Relaxed structures from a DFT study of a free-standing 0.72 nm thick (0001) film of TaN (P-6m2); 5 atomic layers, both faces Ta-terminated, with 6.7 Cl atoms/nm² adsorbed in an ordered layer on the top face

They can include metastable forms, forms that only their symmetry keeps from distorting, and reference structures, such as a clean host or a free molecule. Many lattices were held, and may come from another functional.

A film (2 N and 3 Ta atoms), relaxed in r2SCAN:
5
Lattice="2.9372 0 0 1.4686 2.5437 0 0 0 20.8" pbc="T T F"
Ta 0 0 7.508
N 2.937 1.696 8.98
Ta 0 0 10.4
N 2.937 1.696 11.82
Ta 0 0 13.292

A film (2 N and 3 Ta atoms, net moment 0.6 μB), relaxed in r2SCAN:
5
Lattice="2.9372 0 0 1.4686 2.5437 0 0 0 20.8" pbc="T T F"
Ta 0 0 7.508
N 2.937 1.696 8.98
Ta 0 0 10.4
N 2.937 1.696 11.82
Ta 0 0 13.292

A film (1 Cl, 4 N and 6 Ta atoms), relaxed in PBEsol:
11
Lattice="4.4058 2.5437 0 -1.4686 2.5437 0 0 0 20.8" pbc="T T F"
Ta -1.431 2.565 7.534
Ta 1.506 2.565 7.536
N 0.039 1.718 8.987
N 1.507 4.261 8.994
Ta -1.43 2.566 10.396
Ta 1.507 2.566 10.4
N 0.035 1.715 11.824
N 1.51 4.263 11.851
Ta -1.4 2.583 13.249
Ta 1.46 2.538 13.276
Cl 1.525 4.271 15.043

A film (1 Cl, 4 N and 6 Ta atoms, net moment 0.2 μB), relaxed in r2SCAN:
11
Lattice="4.4058 2.5437 0 -1.4686 2.5437 0 0 0 20.8" pbc="T T F"
Ta -1.43 2.565 7.503
Ta 1.506 2.565 7.506
N 0.039 1.718 8.976
N 1.507 4.261 8.983
Ta -1.43 2.565 10.39
Ta 1.507 2.565 10.396
N 0.036 1.716 11.826
N 1.508 4.262 11.861
Ta 1.457 2.537 13.294
Ta -1.398 2.584 13.266
Cl 1.527 4.273 15.091

A film (1 Cl, 4 N and 6 Ta atoms), relaxed in PBEsol:
11
Lattice="4.4058 2.5437 0 -1.4686 2.5437 0 0 0 20.8" pbc="T T F"
Ta 1.417 2.513 7.548
Ta 2.885 5.057 7.548
N -0.05 1.666 8.998
N 1.415 4.208 8.997
Ta 1.414 2.512 10.415
Ta 2.885 5.057 10.41
N -0.05 1.666 11.837
N 1.416 4.209 11.826
Ta 1.416 2.513 13.305
Ta 2.858 5.041 13.267
Cl -0.131 3.315 15.148

A film (1 Cl, 4 N and 6 Ta atoms, net moment 0.3 μB), relaxed in r2SCAN:
11
Lattice="4.4058 2.5437 0 -1.4686 2.5437 0 0 0 20.8" pbc="T T F"
Ta 1.416 2.513 7.517
Ta 2.884 5.056 7.516
N -0.051 1.666 8.986
N 1.414 4.208 8.986
Ta 1.414 2.512 10.409
Ta 2.886 5.057 10.403
N -0.052 1.666 11.84
N 1.417 4.209 11.834
Ta 1.417 2.514 13.327
Ta 2.86 5.042 13.284
Cl -0.132 3.315 15.197
